Relaxed structures from a DFT study of CH3CHI adsorbed on Mo(110) precovered with 2.3 acac per nm²

They can include metastable forms and reference structures, such as a clean host or a free molecule. Learned potentials proposed many of the starting structures, and made any amorphous part.

A slab (C20H28Mo100O8), relaxed in rev-vdW-DF2 with the first 50 atoms held:
156
Lattice="13.6343 0 0 -4.5448 12.8545 0 0 0 27.5" pbc="T T F"
Mo 0 0 6
Mo 2.727 0 6
Mo 5.454 0 6
Mo 8.181 0 6
Mo 10.907 0 6
Mo -0.909 2.571 6
Mo 1.818 2.571 6
Mo 4.545 2.571 6
Mo 7.272 2.571 6
Mo 9.998 2.571 6
Mo -1.818 5.142 6
Mo 0.909 5.142 6
Mo 3.636 5.142 6
Mo 6.363 5.142 6
Mo 9.089 5.142 6
Mo -2.727 7.713 6
Mo 0 7.713 6
Mo 2.727 7.713 6
Mo 5.454 7.713 6
Mo 8.181 7.713 6
Mo -3.636 10.284 6
Mo -0.909 10.284 6
Mo 1.818 10.284 6
Mo 4.545 10.284 6
Mo 7.272 10.284 6
Mo 0.909 1.286 8.226
Mo 3.636 1.286 8.226
Mo 6.363 1.286 8.226
Mo 9.089 1.286 8.226
Mo 11.816 1.286 8.226
Mo 0 3.856 8.226
Mo 2.727 3.856 8.226
Mo 5.454 3.856 8.226
Mo 8.181 3.856 8.226
Mo 10.907 3.856 8.226
Mo -0.909 6.427 8.226
Mo 1.818 6.427 8.226
Mo 4.545 6.427 8.226
Mo 7.272 6.427 8.226
Mo 9.999 6.427 8.226
Mo -1.818 8.998 8.226
Mo 0.909 8.998 8.226
Mo 3.636 8.998 8.226
Mo 6.363 8.998 8.226
Mo 9.089 8.998 8.226
Mo -2.727 11.569 8.226
Mo 0 11.569 8.226
Mo 2.727 11.569 8.226
Mo 5.454 11.569 8.226
Mo 8.181 11.569 8.226
Mo 5.481 0.028 10.423
Mo 8.192 0.011 10.408
Mo 9.089 5.139 10.444
Mo -1.806 5.155 10.41
Mo 0.918 5.152 10.443
Mo 6.369 5.154 10.407
Mo -0.011 7.715 10.435
Mo 5.456 7.685 10.409
Mo 10.895 7.712 10.423
Mo -3.605 10.314 10.429
Mo -4.52 12.853 10.446
Mo 2.765 0.003 10.459
Mo 10.018 2.549 10.492
Mo 1.799 2.556 10.469
Mo 4.513 2.584 10.499
Mo 7.28 2.577 10.455
Mo 12.714 2.56 10.497
Mo 3.626 5.119 10.506
Mo 2.729 7.707 10.479
Mo 8.155 7.725 10.478
Mo -0.902 10.289 10.485
Mo 1.8 10.297 10.47
Mo 4.538 10.281 10.462
Mo 7.269 10.269 10.478
Mo 6.356 12.834 10.458
Mo 6.422 1.285 12.537
Mo -0.916 6.441 12.544
Mo 0.903 1.18 12.605
Mo 8.135 3.914 12.58
Mo 1.72 6.387 12.64
Mo 10.032 6.397 12.571
Mo 3.645 8.937 12.566
Mo -1.828 8.976 12.62
Mo 9.135 8.977 12.597
Mo 5.387 11.544 12.596
Mo -2.741 11.572 12.647
Mo 2.735 11.569 12.64
Mo 11.832 1.169 12.688
Mo 9.1 1.304 12.656
Mo 3.69 1.37 12.664
Mo -0.059 3.844 12.668
Mo 2.616 3.828 12.706
Mo 5.575 3.891 12.68
Mo 10.867 3.965 12.683
Mo 4.537 6.38 12.663
Mo 7.316 6.453 12.654
Mo 0.862 8.95 12.667
Mo 6.194 8.927 12.706
Mo 8.173 11.487 12.655
Mo 0.047 11.674 12.704
O 2.386 9.906 14.047
O -0.361 1.535 14.244
O 10.518 1.74 14.239
O 6.052 10.43 14.246
O 3.566 2.805 14.305
O 2.452 5.324 14.284
O 7.152 7.875 14.284
O -2.217 10.335 14.312
C 0.152 10.361 14.48
C 8.366 8.512 14.633
C 1.507 10.937 14.558
C -1.091 11.113 14.639
C -0.281 2.879 14.688
C 10.708 3.067 14.691
C 4.761 3.446 14.696
C 3.698 5.866 14.679
H 0.083 9.247 14.71
C 8.392 9.967 14.711
C 7.305 10.941 14.669
C 12.071 3.575 14.767
C 4.782 4.898 14.787
H 9.278 10.329 15.242
H 5.755 1.643 15.348
H -1.506 4.506 15.341
H 5.645 5.274 15.347
H 9.317 6.691 15.301
H 8.686 3.292 15.4
H 2.824 7.654 15.517
H 1.636 2.584 15.641
C 9.164 7.729 15.648
H 3.109 11.911 15.642
H -2.318 12.568 15.637
H 6.423 12.66 15.635
C 5.528 2.654 15.727
C 9.717 3.46 15.756
C 3.575 6.895 15.78
H 10.148 8.19 15.812
C 2.079 11.559 15.812
C 7.185 11.893 15.834
C -1.371 12.031 15.805
C 0.665 3.052 15.853
H 4.538 7.405 15.937
H -0.583 12.784 15.929
H 6.477 3.144 15.979
H 0.845 4.12 16.043
H 9.822 4.52 16.021
H 8.141 12.408 16.008
H 1.475 12.415 16.133
H 8.62 7.689 16.612
H 2.092 10.814 16.63
H 4.925 2.553 16.651
H 9.873 2.849 16.666
H 3.273 6.412 16.729
H -1.457 11.449 16.742
H 0.233 2.595 16.763
H 6.907 11.339 16.75

A slab (C20H28Mo100O8), relaxed in rev-vdW-DF2 with the first 50 atoms held:
156
Lattice="13.6343 0 0 -4.5448 12.8545 0 0 0 27.5" pbc="T T F"
Mo 0 0 6
Mo 2.727 0 6
Mo 5.454 0 6
Mo 8.181 0 6
Mo 10.907 0 6
Mo -0.909 2.571 6
Mo 1.818 2.571 6
Mo 4.545 2.571 6
Mo 7.272 2.571 6
Mo 9.998 2.571 6
Mo -1.818 5.142 6
Mo 0.909 5.142 6
Mo 3.636 5.142 6
Mo 6.363 5.142 6
Mo 9.089 5.142 6
Mo -2.727 7.713 6
Mo 0 7.713 6
Mo 2.727 7.713 6
Mo 5.454 7.713 6
Mo 8.181 7.713 6
Mo -3.636 10.284 6
Mo -0.909 10.284 6
Mo 1.818 10.284 6
Mo 4.545 10.284 6
Mo 7.272 10.284 6
Mo 0.909 1.286 8.226
Mo 3.636 1.286 8.226
Mo 6.363 1.286 8.226
Mo 9.089 1.286 8.226
Mo 11.816 1.286 8.226
Mo 0 3.856 8.226
Mo 2.727 3.856 8.226
Mo 5.454 3.856 8.226
Mo 8.181 3.856 8.226
Mo 10.907 3.856 8.226
Mo -0.909 6.427 8.226
Mo 1.818 6.427 8.226
Mo 4.545 6.427 8.226
Mo 7.272 6.427 8.226
Mo 9.999 6.427 8.226
Mo -1.818 8.998 8.226
Mo 0.909 8.998 8.226
Mo 3.636 8.998 8.226
Mo 6.363 8.998 8.226
Mo 9.089 8.998 8.226
Mo -2.727 11.569 8.226
Mo 0 11.569 8.226
Mo 2.727 11.569 8.226
Mo 5.454 11.569 8.226
Mo 8.181 11.569 8.226
Mo 5.481 0.028 10.424
Mo 8.192 0.012 10.407
Mo 9.089 5.139 10.444
Mo -1.806 5.155 10.41
Mo 0.918 5.152 10.442
Mo 6.369 5.154 10.406
Mo -0.011 7.714 10.435
Mo 5.456 7.685 10.409
Mo 10.895 7.712 10.423
Mo -3.606 10.314 10.429
Mo -4.52 12.852 10.447
Mo 2.765 0.003 10.46
Mo 10.019 2.549 10.493
Mo 1.8 2.556 10.469
Mo 4.514 2.583 10.5
Mo 7.281 2.578 10.455
Mo 12.715 2.56 10.497
Mo 3.626 5.119 10.506
Mo 2.729 7.707 10.479
Mo 8.154 7.725 10.478
Mo -0.902 10.289 10.485
Mo 1.8 10.297 10.47
Mo 4.539 10.281 10.463
Mo 7.269 10.269 10.478
Mo 6.357 12.834 10.459
Mo 6.423 1.285 12.537
Mo -0.915 6.442 12.544
Mo 0.904 1.18 12.606
Mo 8.136 3.914 12.579
Mo 1.72 6.387 12.639
Mo 10.032 6.397 12.572
Mo 3.646 8.937 12.566
Mo -1.827 8.976 12.619
Mo 9.135 8.975 12.595
Mo 5.387 11.545 12.594
Mo -2.742 11.571 12.648
Mo 2.736 11.569 12.639
Mo 11.833 1.167 12.688
Mo 9.099 1.304 12.656
Mo 3.69 1.371 12.665
Mo -0.058 3.843 12.665
Mo 2.617 3.829 12.707
Mo 5.575 3.891 12.681
Mo 10.869 3.966 12.684
Mo 4.538 6.38 12.662
Mo 7.315 6.453 12.653
Mo 6.195 8.927 12.709
Mo 0.863 8.95 12.668
Mo 8.175 11.485 12.658
Mo 0.047 11.676 12.705
O 2.388 9.907 14.046
O -0.359 1.529 14.247
O 10.519 1.746 14.236
O 6.064 10.434 14.242
O 3.569 2.807 14.305
O 2.455 5.326 14.284
O 7.149 7.871 14.287
O -2.213 10.334 14.312
C 0.156 10.361 14.48
C 8.366 8.505 14.633
C 1.51 10.938 14.558
C -1.088 11.112 14.641
C -0.274 2.875 14.685
C 10.714 3.071 14.692
C 4.764 3.449 14.699
C 3.7 5.868 14.68
H 0.087 9.247 14.709
C 8.398 9.957 14.72
C 7.318 10.938 14.673
C 12.079 3.577 14.762
C 4.785 4.901 14.788
H 9.287 10.315 15.249
H -1.495 4.507 15.337
H 5.649 5.278 15.345
H 9.325 6.678 15.278
H 5.759 1.647 15.353
H 8.694 3.3 15.408
H 2.826 7.658 15.513
H 1.64 2.575 15.639
C 9.17 7.713 15.637
H 3.111 11.916 15.639
H -2.315 12.566 15.639
H 6.435 12.658 15.636
C 5.53 2.658 15.731
C 0.671 3.049 15.849
C 9.727 3.465 15.761
C 3.577 6.899 15.779
H 10.153 8.174 15.804
C 2.083 11.561 15.81
C 7.196 11.89 15.838
C -1.368 12.029 15.808
H 4.54 7.409 15.935
H -0.58 12.782 15.933
H 6.478 3.15 15.985
H 0.857 4.117 16.035
H 9.836 4.525 16.027
H 8.152 12.405 16.013
H 1.477 12.417 16.132
H 8.629 7.659 16.602
H 2.099 10.817 16.628
H 4.926 2.557 16.654
H 9.884 2.853 16.67
H 3.275 6.419 16.729
H -1.455 11.446 16.744
H 0.237 2.599 16.761
H 6.916 11.338 16.754

A slab (C20H28Mo100O8), relaxed in rev-vdW-DF2 with the first 50 atoms held:
156
Lattice="13.6343 0 0 -4.5448 12.8545 0 0 0 27.5" pbc="T T F"
Mo 0 0 6
Mo 2.727 0 6
Mo 5.454 0 6
Mo 8.181 0 6
Mo 10.907 0 6
Mo -0.909 2.571 6
Mo 1.818 2.571 6
Mo 4.545 2.571 6
Mo 7.272 2.571 6
Mo 9.998 2.571 6
Mo -1.818 5.142 6
Mo 0.909 5.142 6
Mo 3.636 5.142 6
Mo 6.363 5.142 6
Mo 9.089 5.142 6
Mo -2.727 7.713 6
Mo 0 7.713 6
Mo 2.727 7.713 6
Mo 5.454 7.713 6
Mo 8.181 7.713 6
Mo -3.636 10.284 6
Mo -0.909 10.284 6
Mo 1.818 10.284 6
Mo 4.545 10.284 6
Mo 7.272 10.284 6
Mo 0.909 1.286 8.226
Mo 3.636 1.286 8.226
Mo 6.363 1.286 8.226
Mo 9.089 1.286 8.226
Mo 11.816 1.286 8.226
Mo 0 3.856 8.226
Mo 2.727 3.856 8.226
Mo 5.454 3.856 8.226
Mo 8.181 3.856 8.226
Mo 10.907 3.856 8.226
Mo -0.909 6.427 8.226
Mo 1.818 6.427 8.226
Mo 4.545 6.427 8.226
Mo 7.272 6.427 8.226
Mo 9.999 6.427 8.226
Mo -1.818 8.998 8.226
Mo 0.909 8.998 8.226
Mo 3.636 8.998 8.226
Mo 6.363 8.998 8.226
Mo 9.089 8.998 8.226
Mo -2.727 11.569 8.226
Mo 0 11.569 8.226
Mo 2.727 11.569 8.226
Mo 5.454 11.569 8.226
Mo 8.181 11.569 8.226
Mo 5.481 0.028 10.424
Mo 8.192 0.011 10.408
Mo 9.089 5.139 10.444
Mo -1.806 5.155 10.41
Mo 0.918 5.152 10.443
Mo 6.369 5.154 10.406
Mo -0.011 7.715 10.435
Mo 5.456 7.685 10.409
Mo 10.894 7.713 10.423
Mo -3.606 10.314 10.429
Mo -4.52 12.853 10.445
Mo 2.765 0.003 10.459
Mo 10.018 2.549 10.492
Mo 1.799 2.557 10.469
Mo 4.514 2.584 10.5
Mo 7.28 2.578 10.455
Mo 12.714 2.561 10.497
Mo 3.626 5.119 10.506
Mo 2.729 7.707 10.479
Mo 8.155 7.726 10.479
Mo -0.902 10.289 10.485
Mo 1.8 10.297 10.469
Mo 4.538 10.282 10.462
Mo 7.268 10.27 10.479
Mo 6.356 12.835 10.457
Mo 6.422 1.285 12.538
Mo -0.916 6.442 12.544
Mo 0.903 1.181 12.605
Mo 8.135 3.915 12.579
Mo 1.72 6.387 12.64
Mo 10.032 6.398 12.571
Mo 3.645 8.938 12.566
Mo -1.829 8.976 12.62
Mo 9.135 8.979 12.598
Mo 5.386 11.544 12.597
Mo -2.741 11.573 12.647
Mo 2.734 11.569 12.64
Mo 11.832 1.171 12.687
Mo 9.1 1.304 12.656
Mo 3.69 1.37 12.665
Mo -0.059 3.844 12.668
Mo 2.616 3.828 12.706
Mo 5.575 3.892 12.68
Mo 10.867 3.966 12.683
Mo 4.537 6.38 12.663
Mo 7.316 6.454 12.655
Mo 6.194 8.928 12.705
Mo 0.862 8.95 12.668
Mo 8.171 11.489 12.654
Mo 0.047 11.675 12.704
O 2.384 9.905 14.047
O -0.362 1.538 14.245
O 10.517 1.747 14.237
O 6.04 10.428 14.25
O 3.568 2.807 14.304
O 2.451 5.324 14.285
O 7.152 7.879 14.284
O -2.218 10.336 14.312
C 0.151 10.361 14.479
C 8.364 8.52 14.633
C 1.506 10.937 14.558
C -1.093 11.114 14.639
C -0.281 2.882 14.689
C 10.708 3.074 14.691
C 4.763 3.449 14.696
C 3.695 5.867 14.679
H 0.081 9.247 14.709
C 8.386 9.976 14.706
C 7.293 10.945 14.666
C 12.072 3.58 14.769
C 4.783 4.902 14.784
H 9.27 10.343 15.238
H -1.504 4.511 15.342
H 5.644 5.279 15.345
H 9.315 6.705 15.315
H 5.754 1.646 15.354
H 8.684 3.305 15.395
H 2.818 7.652 15.518
H 1.638 2.591 15.639
H 3.111 11.9 15.646
H -2.317 12.571 15.637
H 6.405 12.661 15.632
C 5.528 2.659 15.73
C 9.161 7.745 15.656
C 9.715 3.469 15.754
C 3.571 6.896 15.78
H 10.143 8.208 15.819
C 2.078 11.556 15.814
C 7.172 11.899 15.83
C -1.371 12.031 15.806
C 0.666 3.056 15.852
H 4.533 7.408 15.936
H -0.582 12.782 15.932
H 6.478 3.148 15.98
H 0.843 4.124 16.044
H 9.823 4.528 16.02
H 8.125 12.42 16
H 1.48 12.418 16.13
H 8.614 7.711 16.618
H 2.083 10.813 16.632
H 4.925 2.562 16.654
H 9.866 2.857 16.664
H 3.272 6.411 16.729
H 6.901 11.345 16.748
H -1.46 11.448 16.742
H 0.237 2.597 16.763

A slab (C20H28Mo100O8), relaxed in rev-vdW-DF2 with the first 50 atoms held:
156
Lattice="13.6343 0 0 -4.5448 12.8545 0 0 0 27.5" pbc="T T F"
Mo 0 0 6
Mo 2.727 0 6
Mo 5.454 0 6
Mo 8.181 0 6
Mo 10.907 0 6
Mo -0.909 2.571 6
Mo 1.818 2.571 6
Mo 4.545 2.571 6
Mo 7.272 2.571 6
Mo 9.998 2.571 6
Mo -1.818 5.142 6
Mo 0.909 5.142 6
Mo 3.636 5.142 6
Mo 6.363 5.142 6
Mo 9.089 5.142 6
Mo -2.727 7.713 6
Mo 0 7.713 6
Mo 2.727 7.713 6
Mo 5.454 7.713 6
Mo 8.181 7.713 6
Mo -3.636 10.284 6
Mo -0.909 10.284 6
Mo 1.818 10.284 6
Mo 4.545 10.284 6
Mo 7.272 10.284 6
Mo 0.909 1.286 8.226
Mo 3.636 1.286 8.226
Mo 6.363 1.286 8.226
Mo 9.089 1.286 8.226
Mo 11.816 1.286 8.226
Mo 0 3.856 8.226
Mo 2.727 3.856 8.226
Mo 5.454 3.856 8.226
Mo 8.181 3.856 8.226
Mo 10.907 3.856 8.226
Mo -0.909 6.427 8.226
Mo 1.818 6.427 8.226
Mo 4.545 6.427 8.226
Mo 7.272 6.427 8.226
Mo 9.999 6.427 8.226
Mo -1.818 8.998 8.226
Mo 0.909 8.998 8.226
Mo 3.636 8.998 8.226
Mo 6.363 8.998 8.226
Mo 9.089 8.998 8.226
Mo -2.727 11.569 8.226
Mo 0 11.569 8.226
Mo 2.727 11.569 8.226
Mo 5.454 11.569 8.226
Mo 8.181 11.569 8.226
Mo 5.481 0.028 10.422
Mo 8.195 0.014 10.405
Mo -1.815 5.15 10.423
Mo 6.366 5.146 10.415
Mo 9.091 5.138 10.45
Mo 0.914 5.156 10.439
Mo -0.014 7.71 10.44
Mo 5.456 7.69 10.407
Mo 10.892 7.71 10.427
Mo -3.604 10.312 10.43
Mo -4.512 12.852 10.444
Mo 2.765 0.003 10.457
Mo 10.016 2.547 10.487
Mo 1.804 2.559 10.468
Mo 4.516 2.576 10.492
Mo 7.281 2.581 10.455
Mo 12.715 2.557 10.497
Mo 3.623 5.116 10.502
Mo 2.727 7.714 10.474
Mo 8.152 7.721 10.482
Mo -0.899 10.286 10.487
Mo 1.801 10.3 10.469
Mo 4.541 10.286 10.461
Mo 7.271 10.271 10.482
Mo 6.363 12.836 10.463
Mo 6.449 1.272 12.528
Mo 0.911 1.179 12.623
Mo -0.042 3.843 12.642
Mo 8.104 3.917 12.576
Mo -0.924 6.439 12.554
Mo 1.727 6.391 12.646
Mo 4.533 6.404 12.638
Mo 10.031 6.386 12.582
Mo -1.832 8.973 12.619
Mo 3.648 8.952 12.561
Mo 9.132 8.974 12.598
Mo -2.734 11.574 12.649
Mo 2.746 11.573 12.641
Mo 5.388 11.556 12.604
Mo 11.877 1.2 12.671
Mo 9.107 1.298 12.67
Mo 3.692 1.352 12.661
Mo 2.638 3.884 12.677
Mo 5.558 3.893 12.718
Mo 10.875 3.951 12.721
Mo 7.304 6.455 12.661
Mo 0.865 8.945 12.672
Mo 6.201 8.935 12.711
Mo 8.182 11.485 12.654
Mo 0.05 11.676 12.707
O 2.384 9.906 14.049
O 10.553 1.979 14.119
O 3.842 2.934 14.139
O 6.053 10.438 14.25
O -0.341 1.502 14.285
O 2.443 5.337 14.319
O 7.141 7.88 14.298
O -2.218 10.335 14.313
C 0.152 10.36 14.48
C 8.36 8.515 14.635
C 1.505 10.943 14.552
C -1.091 11.112 14.638
C -0.185 2.85 14.68
C 3.662 5.952 14.676
H 0.087 9.247 14.712
C 8.391 9.97 14.72
C 7.309 10.949 14.667
C 10.828 3.21 14.758
C 4.897 3.622 14.771
C 12.22 3.631 14.778
C 4.816 5.071 14.791
H 9.28 10.331 15.248
H -1.288 4.558 15.347
H 5.649 5.517 15.344
H 9.315 6.691 15.288
H 5.898 1.85 15.463
H 8.83 3.468 15.5
H 2.707 7.714 15.485
H 1.75 2.484 15.565
C 9.167 7.728 15.641
H 3.114 11.905 15.632
H -2.318 12.566 15.638
H 6.427 12.681 15.603
C 5.594 2.84 15.843
C 0.811 3.003 15.806
C 3.5 7.001 15.754
H 10.152 8.187 15.801
C 2.075 11.579 15.799
C 7.188 11.917 15.819
C -1.369 12.031 15.804
C 9.87 3.557 15.857
H 4.436 7.563 15.888
H -0.58 12.784 15.926
H 1.048 4.063 15.973
H 8.143 12.434 15.99
H 1.487 12.459 16.088
H 6.497 3.37 16.177
H 10.033 4.589 16.197
H 8.629 7.683 16.609
H 2.063 10.856 16.636
H 0.398 2.574 16.738
H 4.928 2.697 16.715
H 10.006 2.877 16.72
H 3.233 6.524 16.716
H -1.453 11.45 16.742
H 6.901 11.38 16.743

A slab (C22H32IMo100O8), relaxed in rev-vdW-DF2 with the first 50 atoms held:
163
Lattice="13.6343 0 0 -4.5448 12.8545 0 0 0 25" pbc="T T F"
Mo 0 0 6
Mo 2.727 0 6
Mo 5.454 0 6
Mo 8.181 0 6
Mo 10.907 0 6
Mo -0.909 2.571 6
Mo 1.818 2.571 6
Mo 4.545 2.571 6
Mo 7.272 2.571 6
Mo 9.998 2.571 6
Mo -1.818 5.142 6
Mo 0.909 5.142 6
Mo 3.636 5.142 6
Mo 6.363 5.142 6
Mo 9.089 5.142 6
Mo -2.727 7.713 6
Mo 0 7.713 6
Mo 2.727 7.713 6
Mo 5.454 7.713 6
Mo 8.181 7.713 6
Mo -3.636 10.284 6
Mo -0.909 10.284 6
Mo 1.818 10.284 6
Mo 4.545 10.284 6
Mo 7.272 10.284 6
Mo 0.909 1.286 8.226
Mo 3.636 1.286 8.226
Mo 6.363 1.286 8.226
Mo 9.089 1.286 8.226
Mo 11.816 1.286 8.226
Mo 0 3.856 8.226
Mo 2.727 3.856 8.226
Mo 5.454 3.856 8.226
Mo 8.181 3.856 8.226
Mo 10.907 3.856 8.226
Mo -0.909 6.427 8.226
Mo 1.818 6.427 8.226
Mo 4.545 6.427 8.226
Mo 7.272 6.427 8.226
Mo 9.999 6.427 8.226
Mo -1.818 8.998 8.226
Mo 0.909 8.998 8.226
Mo 3.636 8.998 8.226
Mo 6.363 8.998 8.226
Mo 9.089 8.998 8.226
Mo -2.727 11.569 8.226
Mo 0 11.569 8.226
Mo 2.727 11.569 8.226
Mo 5.454 11.569 8.226
Mo 8.181 11.569 8.226
Mo 13.62 0.015 10.403
Mo 12.708 2.549 10.402
Mo 4.537 2.552 10.45
Mo 7.241 2.558 10.413
Mo 5.433 7.718 10.441
Mo 8.204 7.751 10.412
Mo 1.833 10.296 10.436
Mo 4.538 10.285 10.409
Mo 0.891 12.835 10.426
Mo 8.177 0.013 10.455
Mo 1.826 2.578 10.479
Mo 9.994 2.571 10.46
Mo 0.919 5.113 10.473
Mo 6.371 5.117 10.459
Mo 9.091 5.14 10.496
Mo 11.818 5.128 10.462
Mo 3.625 5.165 10.463
Mo 0.001 7.714 10.478
Mo 2.716 7.719 10.483
Mo 10.897 7.73 10.489
Mo -3.614 10.309 10.478
Mo -0.9 10.268 10.459
Mo 7.271 10.282 10.475
Mo -1.823 12.844 10.456
Mo 6.367 12.845 10.485
Mo 11.784 1.232 12.642
Mo 0.939 1.272 12.603
Mo 3.709 1.322 12.625
Mo 9.052 1.366 12.579
Mo -0.102 3.771 12.643
Mo 5.454 3.933 12.612
Mo 4.579 6.45 12.568
Mo 9.922 6.399 12.634
Mo -0.881 6.457 12.563
Mo 7.25 6.492 12.577
Mo 6.328 9.001 12.598
Mo 5.382 11.447 12.633
Mo -2.655 11.546 12.597
Mo 2.732 11.541 12.56
Mo -0.047 11.647 12.636
Mo 6.346 1.318 12.677
Mo 11.001 3.849 12.667
Mo 2.821 3.865 12.688
Mo 1.7 6.322 12.735
Mo -1.86 8.989 12.724
Mo 0.884 9.018 12.7
Mo 3.585 8.977 12.665
Mo 9.065 8.995 12.678
Mo 8.242 11.592 12.703
Mo 8.208 3.736 12.753
O 10.301 0.32 14.001
O 3.24 7.332 14.042
O 10.578 5.126 14.246
O 3.143 2.416 14.293
O 6.724 4.242 14.253
O 1.874 4.792 14.336
O -1.371 7.671 14.317
O 7.688 8.974 14.31
C 6.923 11.222 14.45
C 0.999 7.786 14.519
C 1.925 1.77 14.594
C 0.74 2.641 14.621
C 9.25 4.668 14.567
C 6.935 5.598 14.603
C 8.361 5.894 14.569
C 2.367 8.369 14.584
C 8.053 10.297 14.635
C 7.014 12.7 14.561
C 0.69 4.107 14.684
C -0.283 8.505 14.667
H 5.908 10.8 14.735
C 6.533 1.38 14.903
H 0.955 6.73 14.851
I 1.504 11.988 15.02
H 7.595 1.285 15.196
H -0.082 2.199 15.186
H 8.686 6.734 15.206
H 2.872 0.069 15.534
H 4.983 5.885 15.491
H -0.502 5.696 15.621
C 6.041 6.105 15.704
H 3.937 9.346 15.737
H 9.74 9.569 15.742
H -1.447 9.995 15.733
C 2.086 0.81 15.751
H 11.737 1.592 15.838
H 9.945 3.011 15.782
C -0.08 4.705 15.841
H 6.162 7.192 15.818
H 1.149 0.268 15.93
C 11.793 0.495 15.906
H 4.67 2.003 15.852
C 9.282 3.885 15.868
C 2.958 8.865 15.887
C -0.63 9.279 15.918
C 8.944 10.32 15.853
C 5.752 2.045 16.016
H 6.029 3.111 16.02
H 9.423 11.296 15.991
H 8.279 3.529 16.138
H -0.934 4.061 16.094
H 12.77 0.221 16.321
H 0.227 9.834 16.315
H 2.299 9.588 16.38
H 11.015 0.16 16.616
H 3.089 8.001 16.564
H 2.355 1.357 16.675
H 9.658 4.533 16.684
H 0.579 4.782 16.726
H 6.308 5.622 16.664
H -0.964 8.565 16.692
H 8.36 10.079 16.762
H 5.997 1.634 17.011

A slab (C22H32IMo100O8), relaxed in rev-vdW-DF2 with the first 50 atoms held:
163
Lattice="13.6343 0 0 -4.5448 12.8545 0 0 0 25" pbc="T T F"
Mo 0 0 6
Mo 2.727 0 6
Mo 5.454 0 6
Mo 8.181 0 6
Mo 10.907 0 6
Mo -0.909 2.571 6
Mo 1.818 2.571 6
Mo 4.545 2.571 6
Mo 7.272 2.571 6
Mo 9.998 2.571 6
Mo -1.818 5.142 6
Mo 0.909 5.142 6
Mo 3.636 5.142 6
Mo 6.363 5.142 6
Mo 9.089 5.142 6
Mo -2.727 7.713 6
Mo 0 7.713 6
Mo 2.727 7.713 6
Mo 5.454 7.713 6
Mo 8.181 7.713 6
Mo -3.636 10.284 6
Mo -0.909 10.284 6
Mo 1.818 10.284 6
Mo 4.545 10.284 6
Mo 7.272 10.284 6
Mo 0.909 1.286 8.226
Mo 3.636 1.286 8.226
Mo 6.363 1.286 8.226
Mo 9.089 1.286 8.226
Mo 11.816 1.286 8.226
Mo 0 3.856 8.226
Mo 2.727 3.856 8.226
Mo 5.454 3.856 8.226
Mo 8.181 3.856 8.226
Mo 10.907 3.856 8.226
Mo -0.909 6.427 8.226
Mo 1.818 6.427 8.226
Mo 4.545 6.427 8.226
Mo 7.272 6.427 8.226
Mo 9.999 6.427 8.226
Mo -1.818 8.998 8.226
Mo 0.909 8.998 8.226
Mo 3.636 8.998 8.226
Mo 6.363 8.998 8.226
Mo 9.089 8.998 8.226
Mo -2.727 11.569 8.226
Mo 0 11.569 8.226
Mo 2.727 11.569 8.226
Mo 5.454 11.569 8.226
Mo 8.181 11.569 8.226
Mo -0.006 0.023 10.411
Mo 2.69 0.022 10.427
Mo 7.234 2.557 10.446
Mo 9.995 2.553 10.448
Mo 12.722 2.556 10.428
Mo 6.386 5.127 10.438
Mo 5.444 7.709 10.438
Mo 8.21 7.745 10.426
Mo -3.638 10.313 10.447
Mo -0.895 10.277 10.446
Mo 4.536 10.285 10.405
Mo 1.83 2.586 10.466
Mo 4.538 2.562 10.492
Mo 0.911 5.131 10.46
Mo 9.098 5.126 10.484
Mo 11.807 5.139 10.456
Mo 3.632 5.163 10.475
Mo -0.003 7.689 10.457
Mo 2.714 7.717 10.466
Mo 10.891 7.735 10.458
Mo 1.834 10.258 10.473
Mo 7.275 10.283 10.478
Mo 0.913 12.828 10.481
Mo 3.649 12.841 10.464
Mo 6.388 12.846 10.47
Mo 11.816 1.238 12.621
Mo 9.056 1.319 12.581
Mo -0.136 3.862 12.595
Mo 4.606 6.415 12.585
Mo -0.902 6.478 12.55
Mo 7.272 6.452 12.569
Mo -1.852 9.008 12.579
Mo 6.346 8.982 12.601
Mo 5.422 11.448 12.607
Mo -2.676 11.607 12.558
Mo -0.098 11.628 12.577
Mo 6.412 1.218 12.676
Mo 0.931 1.3 12.697
Mo 3.742 1.282 12.698
Mo 8.202 3.731 12.712
Mo 2.714 3.938 12.694
Mo 5.423 3.922 12.676
Mo 10.934 3.866 12.68
Mo 1.773 6.425 12.713
Mo 9.97 6.444 12.668
Mo 0.755 8.958 12.747
Mo 3.686 8.974 12.658
Mo 9.098 9.012 12.698
Mo 2.759 11.496 12.72
Mo 8.274 11.597 12.713
O 10.411 0.311 13.924
O 2.386 2.281 13.976
O 3.33 7.296 14.034
C 5.008 2.247 14.116
O 1.092 10.7 14.072
H 6.133 2.062 14.317
O 6.821 4.177 14.288
O 10.675 5.154 14.277
O 7.716 8.926 14.314
O 1.855 4.952 14.358
C 6.94 11.172 14.431
C 8.446 5.848 14.525
C 9.363 4.641 14.553
C 7.021 5.532 14.607
C 8.083 10.255 14.618
C 7.061 12.641 14.561
C 0.599 4.483 14.739
C 3.019 8.577 14.683
H 5.928 10.759 14.726
C 1.255 1.952 14.769
C 0.368 3.098 14.917
C 1.565 8.544 14.941
C 0.697 9.652 14.891
H -0.394 6.412 15.039
I 7.543 0.09 15.238
H 8.769 6.692 15.159
H -1.211 10.528 15.357
H -0.557 2.876 15.453
C 4.64 2.543 15.569
C -0.198 5.457 15.57
H 5.112 5.878 15.577
H 1.216 7.719 15.573
H 4.965 8.786 15.634
H 2.249 0.264 15.651
H 3.708 3.116 15.652
H 9.783 9.557 15.723
H 10.119 3.028 15.781
C 9.371 3.833 15.837
C 6.188 6.03 15.757
C -0.428 9.922 15.838
C 8.988 10.311 15.828
C 11.739 0.383 15.943
H 11.893 1.469 15.931
H -1.17 5.037 15.853
H 6.374 7.099 15.919
C 3.896 8.85 15.884
H 9.473 11.291 15.921
C 1.593 1.094 15.958
H 8.392 3.37 16.019
H 4.529 1.603 16.137
H 5.437 3.128 16.053
H -0.87 8.977 16.184
H 3.688 9.868 16.247
H 0.682 0.677 16.396
H 10.803 0.181 16.494
H 0.377 5.705 16.483
H 8.012 12.765 16.496
H 2.104 1.681 16.742
H 9.62 4.491 16.693
H 6.465 5.484 16.68
H 3.68 8.136 16.703
H -0.046 10.471 16.719
H 8.421 10.097 16.754
